Relaxed structures: amorphous SiO2/HfO2 with an oxide layer of 75% Mo and 25% Ra

Each slab has the added oxide between SiO2 below and HfO2 above. Learned potentials melted, quenched and relaxed it. DFT then relaxed only its middle, for up to 12 steps.

A slab (Hf24Mo6O116Ra2Si24), relaxed in r2SCAN:
172
Lattice="10.5 0 0 0 10.5 0 0 0 31" pbc="T T F"
O 0.84 8.941 5.392
O 9.098 7.178 5.634
O 5.346 7.885 5.711
O 3.725 9.862 5.655
O 6.382 10.398 5.846
O 8.989 4.465 5.896
O 1.665 0.791 5.959
O 8.192 1.866 6.051
O 2.261 3.598 6.123
O 4.191 5.452 6.087
O 6.791 5.821 6.112
Si 2.143 9.735 6.096
Si 9.937 8.491 6.171
Si 5.168 9.394 6.279
O 8.937 9.77 6.26
Si 8.383 5.905 6.381
Si 5.375 6.476 6.509
Si 7.77 0.373 6.559
Si 1.586 2.216 6.721
Si 9.028 3.075 6.748
O 0.037 2.566 6.927
Si 2.922 4.879 6.915
O 1.899 6.135 7.154
O 2.336 8.826 7.457
O 10.449 7.977 7.625
Si 1.474 7.513 7.934
O 5.347 9.317 7.907
O 8.534 5.994 8.006
O 2.355 1.893 8.107
O 5.153 6.781 8.106
O 7.542 0.557 8.155
O 8.458 3.424 8.246
O 3.437 4.273 8.346
Si 5.214 8.133 9.022
Si 8.52 4.809 9.116
Si 2.932 2.97 9.161
O 1.438 7.288 9.534
Si 8.02 0.716 9.71
O 9.988 4.683 9.755
O 4.205 2.297 9.89
O 7.251 4.925 10.091
O 6.33 7.485 10.055
O 4.122 8.712 10.08
O 9.453 1.425 10.161
O 1.827 3.531 10.19
O 8.331 9.677 10.153
O 6.766 1.493 10.402
O 9.209 7.125 10.41
Si 0.352 7.136 10.735
Si 0.576 4.291 10.868
Si 6.38 6.049 10.862
Si 5.281 1.789 10.996
Si 8.954 8.589 11.158
O 4.949 5.374 11.306
O 0.863 5.783 11.515
O 0.097 8.579 11.54
O 4.77 0.37 11.57
Si 4.247 9.35 11.586
Si 10.034 1.642 11.692
O 10.467 3.194 11.883
O 0.798 0.719 12.197
O 5.295 2.914 12.173
O 2.759 9.372 12.225
O 7.064 6.425 12.267
O 5.293 8.451 12.448
O 8.03 8.725 12.477
O 8.748 1.319 12.61
Si 4.677 4.367 12.583
O 3.056 4.145 12.805
Si 6.75 7.863 12.971
Si 1.728 10.252 13.119
O 7.408 3.312 13.836
O 5.209 5.037 14.005
O 0.403 4.877 14.105
O 2.655 0.618 14.199
O 0.93 9.244 14.151
Mo 2.079 4.858 14.267
Mo 8.303 1.541 14.438
O 2.775 6.516 14.419
O 6.487 7.584 14.518
O 7.228 0.287 14.684
O 9.84 1.105 15.047
O 4.011 8.884 15.002
Hf 4.694 6.973 15.05
O 8.735 8.671 15.057
Mo 6.631 3.754 15.427
Mo 10.304 8.738 15.558
O 2.413 3.996 15.719
O 5.109 3.074 15.831
Mo 3.442 10.42 15.773
O 7.769 2.569 16.138
O 0.096 7.121 16.145
O 4.909 0.585 16.209
O 6.896 5.133 16.593
O 2.403 1.067 17.032
O 4.607 6.82 16.966
O 2.743 9.147 17.125
O 10.343 9.746 17.065
O 2.013 6.347 17.615
O 9.54 5.046 17.653
Ra 3.603 3.557 18.06
Mo 0.326 6.188 18.178
Hf 1.323 10.401 18.189
Hf 3.544 7.689 18.369
Hf 7.633 4.849 18.537
O 10.135 7.644 18.817
O 7.455 3.014 18.907
O 0.25 1.102 19.351
O 6.003 5.582 19.445
O 4.908 8.727 19.365
O 1.99 9.023 19.55
O 0.866 5.331 19.706
O 3.402 6.193 19.907
O 5.193 2.265 20.067
O 7.23 10.222 20.105
O 8.599 5.472 20.349
Hf 7.117 1.671 20.392
O 2.414 2.431 20.543
Hf 0.533 2.014 21.032
Hf 5.151 5.964 21.135
Ra 9.044 8.466 21.111
Hf 5.51 9.363 21.104
O 8.928 2.534 21.159
Hf 2.051 5.562 21.345
O 3.778 0.088 21.417
Hf 2.417 9.112 21.497
Hf 4.059 2.189 21.612
O 3.825 4.42 21.709
O 3.947 7.855 21.711
O 6.421 7.564 21.841
O 6.591 4.191 21.922
Hf 8.587 4.393 21.874
O 1.174 7.396 21.925
O 0.951 0.307 21.96
O 6.085 0.787 22.026
O 0.641 4.071 21.977
O 2.432 2.264 23.605
O 7.681 2.275 23.596
O 2.434 5.769 23.603
O 7.684 5.761 23.596
O 2.43 9.266 23.604
O 7.679 9.262 23.596
O 5.155 2.268 23.791
O 10.407 2.268 23.791
O 5.157 5.766 23.789
O 10.41 5.769 23.796
O 5.153 9.268 23.792
O 10.404 9.268 23.79
Hf 1.024 0.517 24.087
Hf 6.27 0.518 24.079
Hf 1.027 4.017 24.087
Hf 6.278 4.017 24.082
Hf 1.026 7.518 24.088
Hf 6.273 7.517 24.078
Hf 3.692 2.265 25.187
Hf 8.939 2.267 25.18
Hf 3.694 5.765 25.185
Hf 8.939 5.765 25.182
Hf 3.689 9.265 25.187
Hf 8.937 9.265 25.179
O 7.647 0.518 25.544
O 7.649 7.514 25.548
O 2.398 0.516 25.558
O 4.84 0.517 25.611
O 10.087 0.517 25.608
O 2.403 4.019 25.557
O 4.845 4.016 25.609
O 7.65 4.019 25.557
O 10.092 4.015 25.61
O 2.401 7.519 25.56
O 4.843 7.516 25.608
O 10.089 7.518 25.612

A slab (Hf24Mo6O116Ra2Si24), relaxed in r2SCAN:
172
Lattice="10.5 0 0 0 10.5 0 0 0 31" pbc="T T F"
O 9.739 0.756 5.429
O 1.187 9.284 5.559
O 8.251 6.157 5.841
O 9.006 8.667 5.757
O 8.738 3.546 5.856
Si 10.173 9.781 6.015
O 2.245 6.961 6.216
O 3.973 8.956 6.158
O 6.047 0.08 6.274
Si 9.345 2.083 6.34
O 5.645 2.652 6.366
O 3.972 4.904 6.365
O 6.487 8.022 6.427
Si 2.411 8.58 6.431
Si 8.047 7.609 6.554
Si 8.325 4.835 6.778
Si 5.438 9.182 6.833
O 3.032 2.526 6.883
O 0.265 2.458 7.006
Si 4.377 3.445 6.997
Si 6.451 1.424 7.078
Si 2.793 5.747 7.144
O 8.058 1.578 7.2
Si 1.647 2.975 7.638
O 1.712 4.614 7.616
O 6.914 4.845 7.624
O 10.213 9.863 7.636
O 9.506 5.06 7.89
O 2.159 9.079 7.966
O 8.411 7.379 8.163
O 3.34 6.514 8.457
O 5.422 9.258 8.477
O 5.941 1.275 8.611
O 4.755 3.789 8.557
O 0.404 7.352 8.56
Si 0.667 8.96 8.58
Si 9.608 6.411 8.789
Si 6.05 4.673 9.005
O 1.731 2.239 9.067
Si 5.845 10.437 9.504
O 5.503 5.98 9.744
Si 3.968 6.48 9.946
O 6.97 3.892 10.089
O 0.566 9.408 10.106
O 7.305 10.094 10.135
O 10.39 3.579 10.288
O 9.369 6.061 10.326
Si 1.119 2.529 10.527
O 4.873 0.306 10.756
O 4.175 7.864 10.769
O 3.036 5.555 10.89
Si 9.88 4.815 11.206
O 0.629 1.211 11.278
O 8.086 1.853 11.292
Si 7.867 0.262 11.504
O 2.185 3.233 11.502
Si 7.472 3.326 11.509
Si 0.307 10.154 11.504
O 9.241 10.046 11.931
Si 2.2 4.768 12.029
O 8.653 4.282 12.11
O 0.632 5.305 12.095
Si 4.711 7.931 12.306
Si 5.102 0.228 12.373
O 6.363 7.768 12.432
O 6.712 0.111 12.635
O 6.304 3.349 12.612
O 1.238 9.518 12.653
O 4.35 9.405 12.889
O 4.577 1.502 13.209
O 4.112 6.815 13.227
O 2.579 4.786 13.564
Si 5.475 2.7 13.836
O 8.775 6.777 13.888
Mo 7.135 7.29 14.081
Mo 1.447 8.982 14.473
O 1.885 7.277 14.638
O 4.688 3.759 14.69
Hf 3.914 5.619 14.815
O 6.152 5.988 14.771
O 6.556 2.022 14.927
Ra 0.153 5.202 15.179
O 7.098 8.574 15.236
O 10.389 9.226 15.195
O 2.548 9.935 15.36
O 4.215 7.53 16.103
O 10.262 2.257 16.225
O 2.685 4.861 16.291
Mo 6.69 2.091 16.754
O 7.636 3.649 16.986
O 8.192 6.213 17.005
O 7.564 0.68 17.11
O 5.263 4.907 17.094
O 0.479 6.833 17.222
O 5.022 2.158 17.327
Ra 8.984 8.795 17.402
O 2.291 2.234 17.495
Mo 4.67 8.172 17.639
Mo 0.541 2.042 17.729
Hf 3.59 3.85 17.686
Mo 6.925 5.297 17.724
O 5.22 9.819 17.704
O 6.033 7.137 18.231
O 0.077 0.493 18.561
O 0.065 3.406 18.763
O 3.078 5.528 18.844
Hf 1.41 6.807 18.828
O 3.237 8.242 18.788
O 6.868 2.098 19.217
O 7.146 4.826 19.389
O 0.331 8.434 19.622
O 7.081 9.394 19.63
Hf 5.824 0.441 19.727
O 3.819 3.364 19.733
O 3.784 0.331 20.021
O 0.243 5.739 20.128
Hf 0.074 0.257 20.666
O 9.398 1.851 20.783
Hf 3.665 5.412 20.787
O 4.963 7.115 20.788
O 1.464 1.833 20.868
Hf 7.019 3.238 20.917
Hf 0.096 3.566 20.884
Hf 3.479 8.762 20.918
O 2.355 7.049 21.005
O 8.407 6.97 20.958
Hf 6.779 8.023 21.008
Hf 3.476 2.057 21.129
Hf 10.254 7.448 21.22
O 5.574 1.741 21.322
O 8.79 4.237 21.519
O 2.042 4.322 21.53
O 5.43 4.472 21.502
O 9.209 9.522 21.507
O 5.37 9.564 21.5
O 1.803 9.729 21.528
O 0.115 3.099 23.113
O 3.64 3.1 23.116
O 7.128 3.098 23.119
O 7.14 8.349 23.114
O 0.13 8.35 23.111
O 3.65 8.352 23.109
O 0.131 0.378 23.304
O 3.635 0.379 23.302
O 7.134 0.379 23.311
O 0.132 5.625 23.311
O 3.638 5.627 23.312
O 7.134 5.628 23.317
Hf 1.883 4.519 23.596
Hf 5.385 4.514 23.605
Hf 8.88 4.513 23.602
Hf 1.884 9.769 23.589
Hf 5.386 9.764 23.593
Hf 8.882 9.764 23.595
Hf 3.632 1.85 24.697
Hf 0.127 1.851 24.696
Hf 7.13 1.851 24.704
Hf 0.136 7.103 24.697
Hf 3.641 7.105 24.697
Hf 7.138 7.105 24.704
O 1.881 0.71 25.114
O 5.377 0.704 25.12
O 8.883 0.705 25.122
O 1.874 3.149 25.063
O 5.38 3.147 25.082
O 8.873 3.148 25.08
O 1.887 5.963 25.12
O 5.385 5.959 25.128
O 8.889 5.957 25.126
O 1.891 8.403 25.06
O 5.391 8.401 25.072
O 8.886 8.4 25.074

A slab (Hf24Mo6O116Ra2Si24), relaxed in r2SCAN:
172
Lattice="10.5 0 0 0 10.5 0 0 0 31" pbc="T T F"
O 8.508 2.124 5.521
O 8 7.351 5.532
O 0.157 7.94 5.488
O 2.84 7.321 5.571
O 0.565 1.267 5.675
O 5.411 6.386 5.736
O 2.162 9.77 5.685
O 5.884 2.443 5.76
O 3.276 1.653 5.891
O 7.429 4.682 5.889
O 9.048 9.944 5.886
Si 1.643 8.293 6.068
Si 9.2 8.319 6.138
Si 9.534 1 6.154
Si 7.337 3.072 6.194
Si 6.974 6.236 6.207
Si 1.981 0.748 6.3
Si 3.934 6.487 6.43
Si 4.66 1.943 6.71
O 3.195 5.057 6.655
O 4.979 0.571 7.526
O 9.196 7.953 7.74
O 1.437 8.235 7.665
O 9.583 1.3 7.757
O 7.467 2.858 7.802
O 4.41 3.12 7.799
O 7.012 6.582 7.809
O 1.915 0.639 7.946
Si 3.121 4.091 7.943
O 4.149 7.168 7.872
O 1.792 3.168 8.075
O 7.395 0.229 8.372
Si 8.22 1.629 8.56
Si 5.835 0.018 8.779
Si 8.152 7.243 8.769
Si 1.863 1.843 9.037
O 5.498 8.971 8.99
Si 1.488 8.349 9.241
O 3.131 5.006 9.266
Si 4.378 7.875 9.274
O 8.806 5.953 9.556
O 3.017 8.635 9.736
O 1.04 6.897 9.792
O 7.774 8.271 9.924
O 3.178 2.024 9.981
O 0.504 9.4 9.99
O 0.647 1.749 10.092
O 8.43 2.009 10.071
O 5.69 0.648 10.314
O 4.754 6.71 10.366
Si 3.708 5.497 10.691
Si 8.987 5.526 11.117
O 4.189 4.129 11.389
Si 1.103 6.562 11.377
Si 3.381 2.715 11.455
O 8.154 4.204 11.475
Si 7.995 8.222 11.521
Si 8.332 2.604 11.556
O 0.04 5.354 11.566
Si 0.194 9.367 11.6
Si 0.664 1.746 11.728
O 2.587 6.065 11.709
Si 5.721 1.05 11.907
O 9.087 9.366 11.885
O 8.477 6.771 12.006
O 0.849 0.202 12.238
O 7.045 1.928 12.236
O 1.913 2.697 12.165
O 0.795 7.96 12.172
O 6.562 8.362 12.195
O 4.376 1.817 12.29
O 9.741 2.271 12.276
O 5.596 10.444 13.081
Mo 5.845 8.768 13.851
O 4.762 7.429 14.015
O 7.165 8.556 14.926
O 9.184 3.584 15.475
O 6.067 4.078 15.559
O 9.467 7.388 15.633
O 4.882 9.475 15.636
O 6.138 1.355 15.907
O 2.131 2.282 15.911
O 10.276 0.766 16.094
O 2.108 9.997 16.464
Mo 6.072 2.844 16.747
Ra 5.86 6.471 16.673
Mo 1.246 1.228 16.867
Mo 3.772 9.572 17.018
Mo 9.403 4.018 17.081
O 0.151 5.366 17.109
Mo 9.544 6.99 17.265
Ra 8.075 10.427 17.267
O 8.195 5.392 17.405
O 0.125 2.76 17.722
O 7.693 2.808 17.723
O 4.576 3.041 17.699
O 7.971 7.878 17.847
O 0.385 7.996 17.882
O 3.996 7.99 17.853
O 4.344 0.331 18.021
O 1.722 1.2 18.66
O 9.321 1.397 19.637
O 6.079 1.463 19.603
O 9.408 3.946 19.606
O 9.481 6.646 19.621
O 5.894 6.691 19.614
O 2.451 3.645 19.733
O 6.017 3.975 19.721
O 2.44 6.607 19.683
O 2.429 9.142 19.724
O 6.022 9.187 19.669
Hf 0.591 2.612 19.826
Hf 4.358 2.747 19.801
O 9.388 9.18 19.764
Hf 0.723 7.834 19.994
Hf 4.151 7.808 20.023
Hf 7.689 7.859 19.999
Hf 7.706 2.632 20.054
O 4.008 1.128 20.991
Hf 5.938 0.03 21.133
Hf 9.421 0.033 21.203
O 0.795 1.135 21.221
Hf 2.425 5.176 21.164
Hf 5.944 5.319 21.214
Hf 9.462 5.272 21.186
Hf 2.409 10.419 21.235
O 7.705 6.403 21.429
O 7.668 1.157 21.506
O 0.701 6.368 21.457
O 4.17 6.37 21.471
O 0.635 3.841 21.586
O 4.246 3.844 21.592
O 4.215 9.129 21.643
O 7.735 3.884 21.666
O 0.682 9.106 21.662
O 7.662 9.136 21.658
O 2.444 5.008 23.317
O 5.941 5.015 23.315
O 9.443 5.009 23.312
O 2.445 10.257 23.316
O 5.942 10.264 23.313
O 9.439 10.26 23.313
O 2.442 2.48 23.509
O 5.941 2.487 23.507
O 9.443 2.483 23.509
O 2.442 7.729 23.51
O 5.942 7.737 23.513
O 9.442 7.732 23.504
Hf 0.693 3.596 23.798
Hf 4.191 3.6 23.798
Hf 7.693 3.601 23.796
Hf 0.693 8.846 23.796
Hf 4.191 8.849 23.8
Hf 7.693 8.851 23.796
Hf 2.442 1.01 24.9
Hf 5.941 1.014 24.897
Hf 9.441 1.011 24.898
Hf 2.441 6.26 24.902
Hf 5.941 6.263 24.901
Hf 9.441 6.263 24.896
O 0.692 2.158 25.328
O 4.191 2.16 25.324
O 7.691 2.161 25.322
O 0.692 4.966 25.27
O 4.193 4.968 25.273
O 7.692 4.969 25.27
O 0.689 7.409 25.325
O 4.19 7.409 25.328
O 7.695 7.411 25.323
O 0.69 10.216 25.267
O 4.193 10.218 25.273
O 7.692 10.219 25.271

A slab (Hf24Mo6O116Ra2Si24), relaxed in r2SCAN:
172
Lattice="10.5 0 0 0 10.5 0 0 0 31" pbc="T T F"
O 2.934 7.616 5.267
O 2.021 5.082 5.42
O 2.283 10.496 5.635
O 10.009 3.853 5.786
O 4.697 5.555 5.825
O 1.854 2.555 6.04
O 7.084 4.106 6.041
Si 3.159 6.142 5.951
Si 2.674 8.983 6.149
Si 1.091 3.98 6.219
O 6.705 0.15 6.399
Si 2.622 1.268 6.619
O 4.266 1.364 6.606
Si 8.585 3.684 6.632
O 9.384 10.019 6.596
Si 6.032 5.204 6.715
O 4.204 9.258 6.726
Si 5.177 0.056 7.006
O 8.49 2.088 6.976
O 6.965 6.523 6.968
O 1.292 8.655 6.98
Si 8.154 0.487 7.127
O 9.471 7.399 7.199
Si 10.236 8.835 7.391
O 2.877 6.383 7.538
O 1.141 4.42 7.785
O 8.774 4.814 7.813
Si 8.352 6.4 7.831
O 2.164 1.002 8.179
O 5.543 4.683 8.189
Si 2.068 5.465 8.601
O 5.476 10.496 8.569
O 8.065 0.122 8.705
O 10.206 9.215 8.972
O 8.358 7.142 9.328
O 3.269 4.802 9.511
O 1.174 6.286 9.649
Si 6.691 10.361 9.605
Si 4.893 4.804 9.662
Si 2.462 0.815 9.752
Si 9.279 8.353 10.029
O 6.494 8.794 10.042
O 3.836 1.566 10.066
O 2.608 9.742 10.171
O 5.521 6.185 10.296
O 1.274 1.57 10.557
O 5.334 3.536 10.562
O 6.372 1.023 10.699
Si 5.069 1.982 11.011
Si 5.849 7.63 10.958
O 8.653 9.576 10.958
Si 0.944 6.715 11.203
O 10.082 7.555 11.17
O 4.507 8.28 11.503
Si 3.055 8.971 11.546
O 2.086 7.69 11.757
Si 0.821 1.672 12.111
O 0.75 5.417 12.153
O 6.925 7.327 12.211
O 10.306 2.949 12.299
O 0.119 0.227 12.407
Si 9.161 10.077 12.424
O 4.63 1.75 12.549
O 6.675 3.727 12.66
O 3.128 10.053 12.711
O 8.221 0.782 13.004
Si 10.287 4.419 12.984
O 2.063 1.87 13.106
O 8.81 5.119 13.166
Si 3.432 0.995 13.429
O 5.084 5.845 13.371
O 8.924 8.778 13.402
Mo 6.92 5.149 13.486
Si 7.407 8.185 13.579
O 6.535 9.504 13.896
O 2.358 6.726 14.448
O 0.35 4.205 14.514
Mo 7.394 0.582 14.673
O 3.191 4.168 14.73
Mo 3.748 5.798 14.679
O 7.255 7.031 14.684
O 1.39 9.444 14.764
O 6.626 2.081 14.889
O 3.774 0.903 14.963
O 6.698 4.605 15.157
O 4.539 8.547 15.245
O 8.716 0.476 15.767
O 6.262 10.443 16.343
Mo 0.418 4.046 16.357
O 4.37 5.98 16.412
Mo 1.476 9.23 16.423
Ra 4.527 2.697 16.631
Hf 6.809 6.136 16.632
Mo 5.055 9.184 16.737
O 9.381 3.622 16.889
O 8.663 6.284 16.973
O 0.025 8.387 16.958
O 1.466 2.843 17.105
O 0.936 5.614 17.1
O 2.902 8.269 17.116
O 1.484 0.308 17.254
O 6.115 7.91 17.423
O 6.489 4.774 18.026
Hf 2.971 6.376 18.179
O 4.452 10.158 18.24
Hf 9.928 6.909 18.315
O 3.329 4.528 18.656
Ra 7.901 0.408 18.816
Hf 1.44 1.458 18.927
O 3.43 1.971 19.053
O 8.854 8.327 19.218
O 1.323 6.772 19.375
O 4.174 7.026 19.488
O 10.328 0.561 19.712
O 8.538 3.135 19.733
Hf 7.232 4.689 19.842
O 9.103 5.757 19.779
Hf 4.223 0.374 20.142
O 1.184 3.154 20.116
O 2.156 0.058 20.382
Hf 3.393 3.642 20.418
O 6.776 6.664 20.479
O 6.01 1.026 20.773
O 5.471 3.968 20.791
Hf 8.512 7.566 21.023
O 5.172 9.282 21.013
Hf 9.921 3.559 21.076
Hf 4.981 7.313 21.253
O 0.088 8.366 21.358
Hf 1.403 6.746 21.45
Hf 0.464 10.342 21.499
O 3.546 1.889 21.62
O 2.835 5.23 21.57
O 7.93 9.332 21.799
O 3.121 8.017 21.864
O 9.922 1.729 21.989
O 7.971 4.404 21.973
O 10.421 5.383 21.966
Hf 6.254 10.403 22.54
Hf 6.128 3.834 22.797
O 5.149 5.806 22.785
O 7.694 6.979 23.035
O 6.931 2.028 23.089
O 5.58 8.474 23.329
O 2.053 10.282 23.327
O 1.688 3.638 23.453
O 1.907 6.898 23.467
O 10.064 10.257 23.451
Hf 3.264 1.646 23.589
Hf 8.87 1.503 23.742
O 4.312 3.464 23.742
Hf 8.903 5.326 23.707
O 9.949 7.116 23.705
Hf 3.207 5.258 23.767
Hf 3.495 8.682 23.776
O 9.559 3.421 23.946
O 4.491 0.106 24.014
Hf 8.566 8.625 24.112
O 7.563 10.419 24.11
O 6.994 4.838 24.487
Hf 6.121 6.702 24.566
O 4.125 6.849 24.827
Hf 0.871 10.355 25.04
Hf 0.695 3.47 25.147
Hf 0.81 7.008 25.166
O 2.083 1.687 25.252
O 10.079 1.505 25.434
O 2.164 8.734 25.406
O 2.076 5.113 25.475
O 10.1 5.296 25.487
O 7.396 7.829 25.517
O 10.137 8.766 25.591

A slab (Hf24Mo6O116Ra2Si24), relaxed in r2SCAN:
172
Lattice="10.5 0 0 0 10.5 0 0 0 31" pbc="T T F"
O 0.076 7.246 5.321
O 2.615 6.814 5.497
O 3.907 4.44 5.902
O 7.717 6.801 5.85
O 5.443 2.107 5.988
O 6.523 4.466 6.039
O 1.752 9.341 5.963
O 3.986 0.092 6.147
O 5.176 6.732 6.139
Si 1.427 7.761 6.073
Si 3.738 6.014 6.33
Si 9.23 7.217 6.25
O 6.92 10.473 6.333
O 9.103 8.836 6.436
Si 5.208 3.607 6.465
Si 6.545 5.991 6.606
Si 5.449 0.635 6.667
Si 2.524 10.424 6.895
O 1.488 1.186 7.12
Si 8.323 10.082 7.104
O 9.348 0.839 7.306
O 10.342 3.313 7.335
O 9.539 5.99 7.294
O 1.266 7.563 7.689
Si 0.108 1.765 7.815
O 3.376 6.123 7.914
O 5.057 3.62 8.081
Si 10.142 4.735 8.115
O 5.37 0.556 8.286
O 6.45 5.825 8.257
O 2.964 9.984 8.413
O 7.96 9.428 8.53
O 1.083 5.178 8.726
Si 2.001 6.512 8.685
Si 5.653 4.68 9.144
Si 4.172 0.146 9.292
O 0.23 1.902 9.426
O 9.402 4.206 9.494
O 10.354 8.93 9.674
Si 8.756 9.195 9.902
O 6.771 4.046 10.14
O 4.555 5.427 10.084
O 1.911 7.165 10.112
O 3.63 1.41 10.152
Si 10.203 3.108 10.432
O 4.545 9.556 10.455
O 8.216 7.741 10.552
Si 1.002 8.364 10.665
O 8.652 10.273 11.064
O 6.958 1.674 11.226
O 0.821 3.968 11.212
O 2.044 9.424 11.195
O 4.833 3.25 11.502
Si 6.446 3.195 11.483
O 9.395 2.312 11.574
Si 3.571 8.941 11.635
Si 3.895 1.962 11.663
Si 4.311 5.842 11.653
O 3.891 7.398 11.686
Si 8.321 1.14 11.911
O 0.204 7.626 11.934
O 2.987 5.078 12.229
Mo 8.95 7.238 12.156
O 2.531 2.431 12.373
Si 1.89 3.925 12.425
O 8.701 5.635 12.549
O 5.661 5.735 12.504
O 4.772 1.017 12.602
O 7.029 3.588 12.937
O 3.52 9.456 13.168
O 8.35 8.298 13.433
O 6.013 9.295 13.366
O 8.314 0.799 13.472
Si 4.771 10.339 13.7
O 1.135 4.122 13.851
Mo 6.468 4.939 14.186
Si 6.904 8.417 14.366
O 6.646 6.88 14.666
O 5.07 4.409 14.958
O 4.813 0.39 15.169
O 7.725 4.678 15.344
Hf 8.614 0.691 15.44
O 9.841 2.295 15.509
Mo 0.782 3.383 15.553
O 7.428 9.335 15.586
O 1.982 8.367 15.681
O 4.991 8.395 15.954
O 10.235 10.05 16.021
O 2.134 2.512 16.12
O 10.074 7.234 16.359
O 7.2 1.177 16.637
O 0.541 4.59 16.733
Mo 3.415 8.151 16.794
Mo 0.403 8.623 16.913
Hf 5.807 10.232 16.861
O 3.583 6.537 17.339
Ra 7.565 6.726 17.555
O 3.901 9.724 17.775
O 1.887 8.427 18.162
O 6.65 9.143 18.236
O 9.928 8.901 18.426
Ra 2.94 3.954 18.71
O 0.77 2.506 19.692
O 5.07 2.705 19.743
O 0.865 5.301 19.819
O 5.169 5.433 19.761
O 8.193 2.79 19.929
O 8.198 5.321 19.851
O 4.724 8.103 19.883
Hf 3.112 9.36 19.914
O 8.397 0.038 19.972
O 4.784 0.095 19.98
O 1.003 10.149 20.019
O 8.247 8.124 20.11
Hf 6.492 3.938 20.332
Hf 9.93 3.879 20.301
Hf 6.4 9.232 20.262
Mo 9.806 9.37 20.338
O 2.653 7.722 21.011
Hf 4.659 6.578 21.29
O 10.268 7.889 21.322
Hf 1.248 1.434 21.366
Hf 4.659 1.53 21.393
O 2.897 2.488 21.402
Hf 1.31 6.329 21.437
Hf 8.163 1.465 21.518
Hf 8.155 6.571 21.46
O 6.407 7.705 21.653
O 2.931 10.46 21.745
O 9.965 2.542 21.844
O 6.568 0.026 21.883
O 6.461 2.58 21.863
O 6.525 5.244 21.934
O 3.015 5.333 21.892
O 9.895 5.281 21.924
O 9.878 10.457 21.913
O 1.219 1.168 23.575
O 4.709 1.168 23.575
O 8.216 1.163 23.572
O 1.222 6.415 23.556
O 4.705 6.416 23.557
O 8.215 6.41 23.554
O 1.217 3.886 23.768
O 4.717 3.887 23.768
O 8.217 3.881 23.758
O 1.22 9.14 23.758
O 4.715 9.14 23.758
O 8.217 9.136 23.751
Hf 2.967 5.003 24.046
Hf 6.468 4.997 24.042
Hf 9.967 4.997 24.041
Hf 6.467 10.253 24.05
Hf 2.967 10.259 24.055
Hf 9.969 10.253 24.051
Hf 1.219 7.663 25.142
Hf 4.715 7.665 25.143
Hf 8.217 7.662 25.137
Hf 1.217 2.416 25.162
Hf 4.717 2.417 25.161
Hf 8.217 2.414 25.158
O 2.966 1.121 25.537
O 6.467 1.118 25.528
O 9.967 1.116 25.53
O 2.966 6.37 25.521
O 6.465 6.369 25.508
O 9.968 6.366 25.509
O 2.967 3.565 25.581
O 6.47 3.563 25.58
O 9.963 3.561 25.579
O 2.967 8.813 25.574
O 6.469 8.809 25.569
O 9.966 8.806 25.567
